Relaxed point defects in CaGa2O4 (P21/c)

Each is one defect in a periodic cell, named by the atoms that it adds and removes. Nearby atoms may have rearranged, and its site needn't be the most stable one. Unless it was free, the lattice is the bulk crystal's, which may come from another functional.

Co in place of one Ga atom (Ca16CoGa31O64, charge +2, atomic moments summing to 3.8 μB), loosely relaxed in r2SCAN:
112
Lattice="7.9671 -8.8066 -0.0108 -7.9671 -8.8066 0.0108 -7.0845 0 -10.54" pbc="T T T"
O -4.964 -13.979 -10.106
O -13.425 -8.188 -10.065
O -5.442 -8.17 -10.1
O -4.904 -5.12 -10.113
O -11.234 -10.229 -9.979
O -3.256 -10.223 -10.047
O -6.091 -11.055 -9.805
O -6.092 -2.259 -9.771
Ga -1.618 -9.651 -9.409
Ga -9.589 -9.62 -9.387
Ga -12.864 -9.772 -9.261
Ga -4.88 -9.77 -9.325
Ca -7.205 -15.737 -9.174
Ga -9.121 -12.692 -9.169
Ca -7.203 -6.95 -9.165
Ga -9.092 -3.899 -9.157
Ga -5.841 -12.726 -9.098
Ga -5.827 -3.924 -9.055
Ca -11.514 -6.748 -9.015
Ca -3.52 -6.736 -9.029
O -7.498 -13.441 -8.678
O -7.484 -4.669 -8.667
O -9.429 -8.011 -8.468
O -1.49 -8.031 -8.496
O -1.181 -11.054 -8.286
O -9.146 -11.041 -8.294
O -2.331 -13.758 -8.23
O -2.308 -4.956 -8.229
O -4.345 -9.371 -7.596
O -5.482 -15.435 -7.504
O -12.318 -9.334 -7.542
O -5.458 -6.635 -7.543
O -5.196 -12.4 -7.343
O -5.169 -3.621 -7.333
O 0.821 -9.06 -7.143
O -7.124 -9.039 -7.082
Ca -3.091 -11.132 -6.871
Ga -0.845 -8.338 -6.766
Ca -3.121 -2.341 -6.823
Ca -7.44 -11.332 -6.75
Ca 0.571 -11.34 -6.668
Ga -8.799 -8.328 -6.73
Ga -5.493 -8.278 -6.663
Ga 2.418 -8.288 -6.641
Ga -1.81 -14.164 -6.506
Ga -5.051 -14.007 -6.457
Ga -1.751 -5.37 -6.51
Ga -5.021 -5.234 -6.412
O -0.57 -6.686 -6.012
O -8.643 -6.671 -5.946
O -1.28 -12.531 -5.753
O -3.38 -5.789 -5.771
O -3.45 -14.443 -5.686
O -9.665 -9.593 -5.724
O -1.746 -9.56 -5.722
O -1.128 -3.793 -5.73
O -5.253 -8.097 -4.852
O -5.963 -13.694 -4.765
O 2.552 -7.997 -4.833
O -5.945 -5.035 -4.81
O -3.69 -2.934 -4.686
O -3.762 -11.7 -4.567
O -6.34 -10.981 -4.59
O 1.449 -10.948 -4.547
Ga -1.99 -12.409 -4.076
Ga -2.053 -3.595 -4.133
Co -5.311 -12.241 -3.99
Ga -5.334 -3.453 -4.032
Ga -9.496 -9.393 -3.916
Ga -1.573 -9.313 -3.918
Ca -7.665 -6.309 -3.862
Ca 0.231 -6.34 -3.866
Ga 1.711 -9.287 -3.82
Ga -6.155 -9.247 -3.787
Ca -3.935 -15.355 -3.656
Ca -3.974 -6.436 -3.675
O -7.853 -8.649 -3.478
O 0.042 -8.606 -3.375
O -1.937 -13.999 -3.169
O -1.898 -5.194 -3.19
O -1.642 -10.966 -3.019
O 5.32 -8.278 -3.002
O -2.732 -8.25 -2.971
O -1.543 -2.208 -3.012
O -4.779 -12.786 -2.417
O -5.956 -6.613 -2.257
O 2.012 -6.593 -2.307
O -4.793 -3.914 -2.313
O -5.563 -9.632 -2.07
O 2.401 -9.596 -2.108
O 0.38 -12.944 -1.856
O 0.423 -4.124 -1.876
Ca 4.433 -10.918 -1.595
Ca -3.498 -10.837 -1.509
Ga -1.251 -4.865 -1.468
Ga 1.978 -13.76 -1.384
Ga -1.257 -13.694 -1.434
Ca 0.153 -10.641 -1.404
Ga 1.933 -5.013 -1.361
Ga 5.788 -7.849 -1.255
Ca 0.106 -1.85 -1.329
Ga 2.52 -7.999 -1.179
Ga -2.175 -7.83 -1.25
Ga -5.451 -7.996 -1.136
O -0.965 -15.37 -0.764
O -0.96 -6.541 -0.769
O 4.144 -7.277 -0.661
O -3.815 -7.341 -0.574
O -1.635 -9.442 -0.481
O 6.345 -9.434 -0.481
O -2.237 -12.507 -0.443
O -2.135 -3.651 -0.427

Co in place of one Ga atom (Ca16CoGa31O64, charge +4, atomic moments summing to 1.9 μB), loosely relaxed in r2SCAN:
112
Lattice="7.9671 -8.8066 -0.0108 -7.9671 -8.8066 0.0108 -7.0845 0 -10.54" pbc="T T T"
O -4.904 -13.991 -10.106
O -5.218 -5.228 -10.083
O -5.458 -8.228 -10.012
O -13.339 -8.129 -9.925
O -11.236 -10.318 -9.809
O -6.168 -2.29 -9.78
O -6.1 -11.079 -9.749
O -3.219 -10.398 -9.732
Ga -9.546 -9.624 -9.382
Ga -1.624 -9.516 -9.365
Ga -12.918 -9.807 -9.306
Ca -7.171 -6.938 -9.308
Ca -7.233 -15.75 -9.228
Ga -9.014 -12.664 -9.183
Ga -4.9 -9.802 -9.213
Ga -9.142 -3.647 -9.226
Ga -5.811 -12.761 -9.105
Ca -11.305 -6.564 -9.077
Ga -5.97 -3.948 -9.009
Ca -3.621 -6.657 -8.838
O -7.448 -13.516 -8.655
O -9.42 -7.97 -8.524
O -7.688 -4.673 -8.492
O -1.471 -7.921 -8.431
O -9.016 -11.011 -8.29
O -0.953 -10.874 -8.287
O -2.339 -4.777 -8.234
O -2.332 -13.467 -8.143
O -5.691 -6.665 -7.484
O -4.466 -0.773 -7.454
O -5.107 -12.484 -7.394
O -4.533 -9.413 -7.44
O -5.27 -3.664 -7.332
O 1.004 -8.65 -7.234
Ca -3.024 -11.125 -6.972
Ca -3.08 -2.587 -7.032
O 1.968 -7.68 -6.934
Ga -8.903 -5.084 -6.944
O -7.372 -9.13 -6.783
Ca -7.297 -11.414 -6.682
Ga -8.974 -8.236 -6.724
Ga -0.913 -8.136 -6.692
O -3.784 -15.413 -6.563
Ca 0.722 -11.055 -6.6
Ga -5.719 -8.299 -6.56
Ga -1.798 -5.28 -6.512
Ga -5.107 -5.271 -6.385
Co -4.411 -17.099 -6.292
Ga -4.653 -13.796 -6.238
O -8.61 -6.58 -6.019
O -0.571 -6.527 -5.983
O -3.429 -5.987 -6.006
O -0.882 -12.471 -5.798
O -1.529 -9.579 -5.793
O -10.392 -9.055 -5.763
O -1.201 -3.682 -5.748
O -3.611 -12.569 -5.042
O -3.775 -3.141 -4.929
O -5.789 -13.986 -4.782
O -5.489 -8.026 -4.755
O -5.928 -5.07 -4.751
O -6.254 -10.987 -4.596
O 3.114 -8.275 -4.638
O 1.496 -10.903 -4.475
Ga -1.859 -12.482 -4.241
Ga -2.161 -3.533 -4.151
Ga -5.267 -12.354 -3.99
Ga -1.467 -9.33 -3.956
Ga -5.338 -3.468 -4.018
Ga -9.802 -9.22 -3.944
Ca -7.622 -6.401 -3.906
Ca 0.27 -6.171 -3.858
Ga -6.336 -9.336 -3.785
Ca -4.001 -6.503 -3.768
Ga 1.786 -9.284 -3.712
O -8.067 -8.696 -3.584
O 0.148 -8.483 -3.589
Ca -3.934 -15.079 -3.511
O -1.8 -14.021 -3.229
O -1.746 -10.996 -3.158
O -1.978 -5.146 -3.249
O -2.641 -8.233 -3.071
O -1.845 -2.066 -3.084
O 5.165 -8.098 -2.891
O -4.711 -12.748 -2.28
O -4.747 -3.849 -2.297
O -5.973 -6.587 -2.229
O 2.076 -6.573 -2.222
O -5.742 -9.595 -2.006
O 2.362 -9.566 -1.978
O 0.386 -4.162 -2.025
O 0.447 -12.9 -1.837
Ga -1.192 -13.657 -1.49
Ca -3.552 -10.889 -1.466
Ca 4.349 -10.86 -1.453
Ga -1.288 -4.863 -1.548
Ga 2.028 -13.736 -1.395
Ga 1.939 -4.915 -1.36
Ca -0.026 -1.884 -1.423
Ca 0.092 -10.709 -1.302
Ga -2.207 -7.838 -1.319
Ga 5.738 -7.773 -1.18
Ga -5.508 -7.971 -1.111
Ga 2.515 -7.945 -1.068
O -1.023 -6.52 -0.823
O -0.994 -15.313 -0.733
O -3.829 -7.385 -0.607
O -2.07 -12.414 -0.456
O -1.684 -9.438 -0.517
O -2.025 -3.549 -0.489
O 6.313 -9.378 -0.449
O 4.132 -7.401 -0.36

Co in place of one Ga atom (Ca16CoGa31O64, charge -2, atomic moments summing to 3.4 μB), relaxed in r2SCAN:
112
Lattice="7.9671 -8.8066 -0.0108 -7.9671 -8.8066 0.0108 -7.0845 0 -10.54" pbc="T T T"
O -4.919 -13.966 -10.105
O -4.996 -5.167 -10.11
O -11.223 -10.274 -9.956
O -3.253 -10.254 -10.02
O -13.421 -8.18 -10.045
O -5.437 -8.171 -10
O -6.082 -11.078 -9.794
O -6.103 -2.244 -9.777
Ga -1.615 -9.655 -9.418
Ga -9.574 -9.641 -9.381
Ga -12.855 -9.773 -9.263
Ga -4.884 -9.768 -9.302
Ca -7.217 -15.764 -9.155
Ga -9.087 -12.698 -9.164
Ca -7.141 -6.924 -9.19
Ga -9.098 -3.892 -9.163
Ga -5.817 -12.74 -9.069
Ca -3.562 -6.747 -9.122
Ga -5.832 -3.918 -9.072
Ca -11.512 -6.747 -8.971
O -7.479 -13.478 -8.676
O -7.489 -4.636 -8.623
O -9.445 -8.024 -8.462
O -1.503 -8.029 -8.508
O -9.109 -11.05 -8.272
O -1.169 -11.046 -8.285
O -2.313 -4.967 -8.263
O -2.319 -13.754 -8.225
O -4.336 -9.4 -7.551
O -5.484 -15.453 -7.524
O -12.315 -9.345 -7.536
O -5.443 -6.643 -7.524
O -5.159 -12.442 -7.339
O -5.15 -3.613 -7.348
O 0.819 -9.053 -7.194
O -7.108 -9.052 -7.124
Ca -3.107 -11.175 -6.831
Ga -0.853 -8.35 -6.776
Ca -3.094 -2.335 -6.825
Ca 0.557 -11.357 -6.677
Ga -8.768 -8.33 -6.739
Ca -7.392 -11.336 -6.633
Ga -5.489 -8.292 -6.639
Ga 2.414 -8.291 -6.632
Ga -1.774 -14.193 -6.497
Ga -1.763 -5.377 -6.536
Ga -5.031 -14.051 -6.4
Ga -5.02 -5.229 -6.42
O -8.537 -6.674 -5.985
O -0.58 -6.688 -6.045
O -3.4 -14.652 -5.761
O -3.38 -5.768 -5.759
O -1.186 -3.777 -5.765
O -1.187 -12.595 -5.736
O -9.639 -9.584 -5.716
O -1.722 -9.576 -5.722
O -5.962 -13.8 -4.823
O -5.329 -8.049 -4.823
O 2.538 -8.035 -4.823
O -5.925 -5.015 -4.81
O -3.707 -11.764 -4.711
O -3.689 -2.897 -4.694
O 1.45 -10.941 -4.601
O -6.516 -10.929 -4.519
Ga -2.071 -12.392 -4.112
Ga -2.057 -3.581 -4.134
Ga -5.342 -12.247 -4.01
Ga -5.332 -3.42 -4.035
Ga -9.495 -9.347 -3.9
Ga -1.58 -9.34 -3.906
Ca -7.66 -6.259 -3.87
Ca 0.326 -6.315 -3.915
Ga -6.235 -9.268 -3.792
Ga 1.699 -9.303 -3.777
Ca -3.984 -6.435 -3.679
Ca -4.007 -15.306 -3.611
O 0.023 -8.588 -3.394
O -7.899 -8.546 -3.408
O -1.905 -14.002 -3.19
O -1.905 -5.186 -3.201
O -1.612 -10.981 -3.001
O -2.746 -8.251 -2.971
O 5.248 -8.304 -2.991
O -1.56 -2.185 -3.017
O 1.983 -6.555 -2.351
O -4.788 -12.671 -2.289
O -5.936 -6.576 -2.255
O -4.74 -3.921 -2.336
O 2.326 -9.756 -2.103
O -5.598 -9.593 -2.052
O 0.418 -12.937 -1.881
O 0.401 -4.122 -1.839
Ca 4.398 -10.834 -1.62
Ga -1.236 -13.683 -1.463
Ca -3.543 -10.892 -1.539
Ga -1.256 -4.854 -1.471
Ga 2.014 -13.728 -1.378
Ca 0.157 -10.636 -1.386
Ga 1.993 -4.983 -1.401
Ca 0.123 -1.866 -1.374
Ga 5.781 -7.798 -1.267
Co 2.53 -8.019 -1.191
Ga -2.193 -7.832 -1.244
Ga -5.472 -7.974 -1.136
O -0.912 -15.354 -0.771
O 4.189 -7.121 -0.706
O -1.03 -6.516 -0.719
O -1.628 -9.43 -0.471
O 6.347 -9.403 -0.492
O -3.831 -7.358 -0.543
O -2.145 -12.463 -0.436
O -2.148 -3.623 -0.433

Co in place of one Ga atom (Ca16CoGa31O64, charge -4), loosely relaxed in r2SCAN:
112
Lattice="7.9671 -8.8066 -0.0108 -7.9671 -8.8066 0.0108 -7.0845 0 -10.54" pbc="T T T"
O -11.438 -9.759 -10.477
O -13.508 -8.132 -10.183
O -5.395 -8.239 -10.144
O -4.858 -5.157 -10.07
O -5.035 -14.059 -10.019
O -5.913 -11.116 -9.959
O -5.864 -2.371 -9.993
O -3.098 -10.234 -9.94
Ga -4.784 -9.811 -9.362
Ga -1.416 -9.661 -9.306
Ga -9.981 -9.534 -9.319
Ca -7.206 -7.051 -9.295
Ga -9.078 -3.969 -9.153
Ca -7.114 -15.77 -9.097
Ga -9.183 -12.669 -9.135
Ga -5.814 -12.715 -9.051
Ga -13.096 -9.653 -9.135
Ga -5.838 -3.933 -9.075
Ca -3.53 -6.816 -8.991
Ca -11.586 -6.867 -8.9
O -7.461 -4.791 -8.846
O -7.524 -13.287 -8.577
O -9.307 -7.926 -8.509
O -1.086 -11.146 -8.256
O -9.406 -11.027 -8.318
O -1.282 -8.082 -8.345
O -2.303 -13.825 -8.223
O -2.294 -5.069 -8.246
O -11.631 -9.247 -8.022
O 1.433 -9.471 -7.909
O -4.328 -9.334 -7.619
O -5.506 -15.49 -7.513
O -5.528 -6.658 -7.547
O -5.124 -12.425 -7.347
O -5.277 -3.625 -7.302
O -7.148 -9.115 -7.082
Ca -3.052 -11.115 -6.81
Ga -8.801 -8.313 -6.767
Ga -5.54 -8.315 -6.679
Ca -3.263 -2.168 -6.699
Ca -7.501 -11.422 -6.65
Ga -0.441 -8.253 -6.573
Ga -1.797 -14.167 -6.479
Ca 0.608 -11.122 -6.49
Ga -1.903 -5.338 -6.462
Ga -5.115 -14.118 -6.407
Co 1.829 -8.393 -6.357
Ga -5.182 -5.245 -6.383
O -8.618 -6.685 -5.911
O -0.842 -6.61 -5.772
O -1.399 -3.669 -5.771
O -3.428 -14.392 -5.665
O -1.196 -12.565 -5.744
O -1.549 -9.585 -5.722
O -9.698 -9.51 -5.686
O -3.537 -5.701 -5.722
O -6.114 -13.607 -4.927
O -5.307 -8.042 -4.891
O -3.699 -11.583 -4.652
O 2.395 -7.529 -4.737
O -6.012 -5.053 -4.741
O -6.568 -10.868 -4.603
O -3.842 -2.847 -4.533
Ga 1.698 -9.281 -4.177
Ga -2.083 -12.364 -4.132
Ga -5.362 -12.155 -4.084
O 1.147 -11.157 -4.068
Ga -2.169 -3.54 -4.09
Ga -9.518 -9.301 -3.884
Ga -1.498 -9.336 -3.899
Ga -6.26 -9.214 -3.868
Ca 0.496 -6.406 -3.924
Ga -5.442 -3.498 -3.858
Ca -7.716 -6.248 -3.76
Ca -3.98 -15.223 -3.633
Ca -3.982 -6.498 -3.612
O -7.915 -8.53 -3.417
O -1.932 -13.947 -3.159
O 0.091 -8.653 -3.249
O -2.002 -5.126 -3.168
O -1.581 -10.999 -2.995
O -2.736 -8.332 -2.953
O 5.307 -8.18 -2.964
O -1.598 -2.139 -3.005
O -4.817 -12.67 -2.372
O 2.515 -9.548 -2.262
O -5.588 -9.639 -2.218
O -5.925 -6.727 -2.231
O 2.08 -6.499 -2.184
O -4.809 -3.988 -2.176
O 0.401 -13.071 -1.808
O 0.383 -4.115 -1.821
Ca -3.51 -10.868 -1.651
Ca 0.323 -10.646 -1.67
Ca 4.42 -10.931 -1.543
Ga -1.26 -4.898 -1.474
Ga -1.296 -13.667 -1.411
Ca 0.241 -1.817 -1.421
Ga 1.988 -13.931 -1.298
Ga 2.551 -8.012 -1.254
Ga 2.002 -4.861 -1.328
Ga -2.173 -7.899 -1.208
Ga 5.814 -7.864 -1.205
Ga -5.261 -8.183 -1.072
O -0.917 -6.592 -0.861
O -1.023 -15.332 -0.687
O -3.761 -7.126 -0.639
O 6.424 -9.456 -0.464
O 4.169 -7.405 -0.544
O -2.327 -12.547 -0.407
O -2.208 -3.727 -0.419
O -1.667 -9.449 -0.346

Co in place of one Ga atom (Ca16CoGa31O64, charge -3, atomic moments summing to 2.9 μB), relaxed in r2SCAN:
112
Lattice="7.9671 -8.8066 -0.0108 -7.9671 -8.8066 0.0108 -7.0845 0 -10.54" pbc="T T T"
O -4.919 -13.974 -10.094
O -11.242 -10.213 -10.084
O -13.433 -8.202 -10.091
O -5.457 -8.195 -10.052
O -4.924 -5.155 -10.08
O -3.271 -10.252 -10.019
O -6.091 -11.094 -9.796
O -6.098 -2.275 -9.803
Ga -1.63 -9.657 -9.398
Ga -9.613 -9.649 -9.413
Ga -12.863 -9.788 -9.271
Ga -4.895 -9.801 -9.277
Ga -9.094 -12.703 -9.159
Ca -7.222 -6.97 -9.172
Ga -9.126 -3.926 -9.175
Ca -7.159 -15.793 -9.073
Ga -5.853 -3.937 -9.062
Ga -5.808 -12.758 -9.042
Ca -11.532 -6.807 -8.968
Ca -3.552 -6.752 -8.989
O -7.509 -4.698 -8.702
O -7.486 -13.447 -8.615
O -9.428 -8.029 -8.488
O -1.542 -8.032 -8.488
O -1.197 -11.082 -8.293
O -9.167 -11.046 -8.278
O -2.327 -13.802 -8.229
O -2.316 -4.969 -8.245
O -5.426 -15.355 -7.588
O -12.208 -9.354 -7.62
O -4.32 -9.354 -7.558
O -5.502 -6.645 -7.538
O -5.155 -12.379 -7.318
O 0.834 -9.033 -7.335
O -5.208 -3.613 -7.324
O -7.122 -9.072 -7.166
Ca -3.099 -11.157 -6.799
Ga -8.791 -8.356 -6.752
Ga -0.79 -8.354 -6.792
Ca -3.129 -2.323 -6.811
Ca -7.416 -11.365 -6.661
Ca 0.536 -11.24 -6.652
Ga -5.523 -8.291 -6.64
Co 2.497 -8.276 -6.612
Ga -1.754 -14.186 -6.504
Ga -1.774 -5.391 -6.516
Ga -5.026 -14.03 -6.415
Ga -5.061 -5.237 -6.414
O -8.551 -6.701 -5.98
O -0.59 -6.7 -6.016
O -3.414 -5.836 -5.802
O -1.191 -3.79 -5.759
O -3.379 -14.496 -5.69
O -1.172 -12.586 -5.739
O -9.653 -9.591 -5.699
O -1.599 -9.627 -5.724
O -5.943 -13.788 -4.812
O -5.395 -8.026 -4.827
O -5.926 -5.029 -4.783
O 2.45 -7.899 -4.725
O -3.691 -2.936 -4.686
O -3.688 -11.65 -4.642
O -6.543 -10.932 -4.544
O 1.454 -10.924 -4.534
Ga -2.071 -12.419 -4.117
Ga -2.044 -3.589 -4.121
Ga -5.335 -12.222 -4.028
Ca 0.403 -6.384 -3.952
Ga -5.336 -3.434 -4.018
Ga -1.545 -9.379 -3.902
Ga -9.528 -9.339 -3.885
Ca -7.65 -6.282 -3.866
Ga -6.266 -9.276 -3.801
Ga 1.721 -9.266 -3.779
Ca -3.978 -6.468 -3.689
Ca -4.01 -15.269 -3.65
O -7.927 -8.566 -3.347
O 0.03 -8.626 -3.285
O -1.903 -14.025 -3.179
O -1.892 -5.213 -3.214
O -1.562 -11.022 -2.998
O -2.757 -8.309 -2.993
O 5.217 -8.279 -2.97
O -1.576 -2.183 -3.002
O -4.771 -12.709 -2.314
O -5.927 -6.594 -2.259
O -4.767 -3.892 -2.303
O 2.005 -6.572 -2.223
O -5.59 -9.618 -2.086
O 2.385 -9.614 -2.048
O 0.414 -12.976 -1.876
O 0.399 -4.108 -1.812
Ca -3.526 -10.893 -1.609
Ca 4.435 -10.891 -1.577
Ga -1.25 -4.891 -1.477
Ga 2.017 -13.754 -1.363
Ga -1.243 -13.701 -1.448
Ca 0.144 -10.675 -1.395
Ga 1.995 -4.92 -1.353
Ca 0.146 -1.834 -1.382
Ga -2.173 -7.855 -1.276
Ga -5.438 -8.007 -1.15
Ga 5.783 -7.838 -1.241
Ga 2.503 -7.99 -1.137
O -0.973 -6.562 -0.758
O -0.985 -15.359 -0.692
O -3.806 -7.334 -0.585
O 4.14 -7.323 -0.576
O 6.333 -9.454 -0.484
O -1.605 -9.444 -0.479
O -2.15 -12.463 -0.434
O -2.203 -3.696 -0.447

Co in place of one Ga atom (Ca16CoGa31O64, charge -1, atomic moments summing to 2.9 μB), relaxed in r2SCAN:
112
Lattice="7.9671 -8.8066 -0.0108 -7.9671 -8.8066 0.0108 -7.0845 0 -10.54" pbc="T T T"
O -4.918 -13.966 -10.109
O -13.418 -8.182 -10.052
O -4.999 -5.166 -10.114
O -11.215 -10.267 -9.962
O -3.249 -10.266 -9.999
O -5.436 -8.174 -9.994
O -6.073 -11.082 -9.792
O -6.089 -2.248 -9.788
Ga -1.611 -9.655 -9.411
Ga -9.568 -9.643 -9.382
Ga -12.849 -9.774 -9.275
Ga -4.882 -9.769 -9.299
Ca -7.214 -15.766 -9.158
Ga -9.082 -12.698 -9.163
Ca -7.144 -6.921 -9.2
Ga -9.097 -3.889 -9.16
Ga -5.814 -12.744 -9.072
Ca -3.565 -6.741 -9.112
Ga -5.835 -3.919 -9.076
Ca -11.509 -6.746 -8.975
O -7.475 -13.479 -8.684
O -7.489 -4.639 -8.642
O -9.447 -8.034 -8.457
O -1.505 -8.034 -8.497
O -9.104 -11.052 -8.274
O -1.157 -11.046 -8.284
O -2.304 -4.962 -8.26
O -2.312 -13.756 -8.225
O -5.482 -15.458 -7.524
O -12.326 -9.357 -7.545
O -4.352 -9.406 -7.543
O -5.459 -6.643 -7.521
O -5.152 -3.622 -7.354
O -5.155 -12.452 -7.344
O 0.818 -9.051 -7.18
O -7.118 -9.064 -7.098
Ca -3.105 -11.172 -6.831
Ga -0.85 -8.346 -6.768
Ca -3.095 -2.334 -6.827
Ca 0.56 -11.354 -6.668
Ga -8.773 -8.331 -6.734
Ca -7.384 -11.347 -6.631
Ga -5.501 -8.291 -6.639
Ga 2.419 -8.296 -6.636
Ga -1.773 -14.189 -6.497
Ga -1.767 -5.375 -6.532
Ga -5.029 -14.056 -6.403
Ga -5.024 -5.231 -6.419
O -8.544 -6.673 -5.988
O -0.585 -6.683 -6.043
O -3.398 -14.651 -5.769
O -3.385 -5.791 -5.775
O -1.185 -3.78 -5.759
O -1.187 -12.595 -5.735
O -9.663 -9.57 -5.711
O -1.722 -9.571 -5.72
O -5.956 -13.799 -4.827
O -5.336 -8.052 -4.825
O 2.568 -8.055 -4.831
O -5.925 -5.015 -4.811
O -3.701 -11.761 -4.706
O -3.695 -2.918 -4.709
O 1.451 -10.943 -4.59
O -6.509 -10.935 -4.516
Ga -2.065 -12.387 -4.111
Ga -2.063 -3.576 -4.134
Ga -5.336 -12.25 -4.011
Ga -5.334 -3.424 -4.033
Ga -9.5 -9.344 -3.899
Ga -1.568 -9.339 -3.907
Ca -7.66 -6.265 -3.873
Ca 0.313 -6.294 -3.908
Ga -6.237 -9.273 -3.796
Ga 1.706 -9.299 -3.779
Ca -3.984 -6.443 -3.685
Ca -4.004 -15.311 -3.62
O -7.9 -8.553 -3.416
O 0.032 -8.573 -3.418
O -1.907 -13.992 -3.186
O -1.918 -5.177 -3.197
O -1.602 -10.978 -3.004
O -2.735 -8.254 -2.972
O 5.258 -8.294 -2.983
O -1.572 -2.181 -3.019
O 1.986 -6.548 -2.356
O -4.798 -12.659 -2.285
O -5.937 -6.573 -2.254
O -4.752 -3.91 -2.33
O 2.328 -9.743 -2.102
O -5.593 -9.583 -2.06
O 0.415 -12.936 -1.869
O 0.392 -4.125 -1.842
Ca 4.393 -10.833 -1.607
Ga -1.238 -13.681 -1.462
Ca -3.54 -10.889 -1.543
Ga -1.264 -4.851 -1.471
Ga 2.011 -13.728 -1.38
Ca 0.166 -10.635 -1.382
Ga 1.989 -4.979 -1.404
Ca 0.122 -1.862 -1.381
Ga 5.776 -7.797 -1.257
Co 2.524 -8.008 -1.187
Ga -2.194 -7.834 -1.246
Ga -5.47 -7.971 -1.14
O -0.918 -15.352 -0.772
O 4.187 -7.122 -0.692
O -1.033 -6.516 -0.732
O -1.619 -9.424 -0.466
O 6.347 -9.4 -0.483
O -3.83 -7.358 -0.548
O -2.146 -12.465 -0.433
O -2.155 -3.629 -0.427

Co in place of one Ga atom (Ca16CoGa31O64, charge +1, atomic moments summing to 4.7 μB), relaxed in r2SCAN:
112
Lattice="7.9671 -8.8066 -0.0108 -7.9671 -8.8066 0.0108 -7.0845 0 -10.54" pbc="T T T"
O -4.952 -13.967 -10.11
O -5.442 -8.169 -10.087
O -4.937 -5.148 -10.107
O -11.218 -10.24 -9.955
O -3.254 -10.235 -10.022
O -13.411 -8.173 -10.043
O -6.076 -11.065 -9.819
O -6.074 -2.26 -9.792
Ga -9.571 -9.63 -9.374
Ga -1.616 -9.64 -9.409
Ga -12.854 -9.769 -9.265
Ga -4.884 -9.77 -9.314
Ca -7.208 -15.746 -9.166
Ga -9.099 -12.687 -9.165
Ca -7.192 -6.935 -9.17
Ga -9.09 -3.884 -9.169
Ga -5.834 -12.728 -9.086
Ga -5.825 -3.923 -9.063
Ca -11.507 -6.731 -9
Ca -3.531 -6.73 -9.012
O -7.488 -13.457 -8.684
O -7.486 -4.655 -8.674
O -9.432 -8.015 -8.461
O -1.496 -8.026 -8.488
O -9.112 -11.042 -8.275
O -1.157 -11.042 -8.293
O -2.317 -13.736 -8.23
O -2.305 -4.94 -8.23
O -4.346 -9.375 -7.581
O -5.482 -15.443 -7.529
O -12.333 -9.364 -7.531
O -5.472 -6.644 -7.534
O -5.171 -12.422 -7.35
O -5.166 -3.628 -7.338
O 0.82 -9.051 -7.156
O -7.117 -9.061 -7.112
Ca -3.083 -11.157 -6.883
Ga -0.846 -8.341 -6.76
Ca -3.105 -2.348 -6.833
Ca -7.415 -11.337 -6.665
Ca 0.582 -11.338 -6.671
Ga -8.779 -8.339 -6.733
Ga -5.505 -8.288 -6.647
Ga 2.421 -8.282 -6.648
Ga -1.755 -14.184 -6.523
Ga -5.005 -14.033 -6.454
Ga -1.757 -5.376 -6.512
Ga -5.026 -5.24 -6.414
O -8.557 -6.679 -5.983
O -0.579 -6.689 -6.008
O -3.392 -14.611 -5.786
O -1.186 -12.582 -5.751
O -3.387 -5.826 -5.795
O -9.649 -9.592 -5.712
O -1.735 -9.572 -5.721
O -1.145 -3.801 -5.724
O -5.908 -13.781 -4.809
O -5.327 -8.069 -4.834
O 2.553 -8.017 -4.838
O -5.924 -5.027 -4.803
O -3.717 -11.878 -4.727
O -3.692 -2.941 -4.705
O -6.416 -10.941 -4.518
O 1.445 -10.941 -4.541
Ga -1.992 -12.411 -4.111
Ga -2.06 -3.591 -4.124
Co -5.306 -12.263 -4.027
Ga -5.331 -3.439 -4.032
Ga -9.508 -9.367 -3.901
Ga -1.574 -9.321 -3.914
Ca -7.653 -6.288 -3.871
Ca 0.276 -6.302 -3.885
Ga 1.702 -9.281 -3.813
Ga -6.219 -9.248 -3.768
Ca -3.95 -15.338 -3.706
Ca -3.984 -6.456 -3.689
O -7.9 -8.593 -3.407
O 0.035 -8.583 -3.387
O -1.944 -14.003 -3.18
O -1.926 -5.2 -3.196
O -1.656 -10.974 -3.028
O -2.745 -8.266 -2.968
O 5.26 -8.292 -2.99
O -1.567 -2.195 -3.011
O -4.862 -12.62 -2.32
O -5.95 -6.576 -2.253
O 2.039 -6.554 -2.292
O -4.802 -3.865 -2.304
O 2.378 -9.574 -2.093
O -5.584 -9.581 -2.047
O 0.375 -12.947 -1.875
O 0.375 -4.141 -1.859
Ca 4.427 -10.885 -1.586
Ga -1.268 -13.689 -1.452
Ca -3.531 -10.838 -1.513
Ga -1.282 -4.88 -1.467
Ga 1.983 -13.729 -1.381
Ca 0.134 -10.655 -1.401
Ga 1.944 -4.947 -1.365
Ca 0.129 -1.854 -1.368
Ga 5.784 -7.845 -1.262
Ga 2.512 -7.967 -1.17
Ga -2.189 -7.837 -1.247
Ga -5.465 -7.96 -1.128
O -0.981 -15.36 -0.759
O -0.98 -6.549 -0.76
O -3.82 -7.323 -0.569
O 4.148 -7.305 -0.616
O -1.632 -9.439 -0.474
O 6.355 -9.429 -0.48
O -2.199 -12.481 -0.438
O -2.181 -3.666 -0.435
